Relaxed point defects in DyCo3B2 (P6/mmm)

Each is one defect in a periodic cell, named by the atoms that it adds and removes. Nearby atoms may have rearranged, and its site needn't be the most stable one. Unless it was free, the lattice is the bulk crystal's, which may come from another functional.

One interstitial H atom (B4Co6Dy2H, net moment 0.6 μB), relaxed in r2SCAN with the lattice free:
13
Lattice="2.5655 -4.3754 0 -2.5654 4.3755 -5.9576 -0.0635 8.7142 -8.9364" pbc="T T T"
Dy -0.077 8.725 -11.946
Co -1.252 6.517 -10.496
Co -2.54 8.713 -10.496
B 0.01 5.783 -9.01
B -2.487 7.222 -8.985
Dy -0.077 8.725 -9.046
Co 0.032 4.321 -7.517
Co -1.247 6.501 -7.517
B 0.078 2.847 -6.05
B 0.01 5.783 -6.025
H 1.177 -0.69 -4.538
Co -1.228 2.141 -4.538
Co 1.34 -2.21 -1.56
